Relaxed crystal structures

Mn3GaN (Pm-3m), no spin, relaxed in r2SCAN:
{"group": "Pm-3m", "cell": {"a": 3.724}, "sites": [["Mn", "3c", 0, 0.5, 0.5], ["Ga", "1a", 0, 0, 0], ["N", "1b", 0.5, 0.5, 0.5]]}
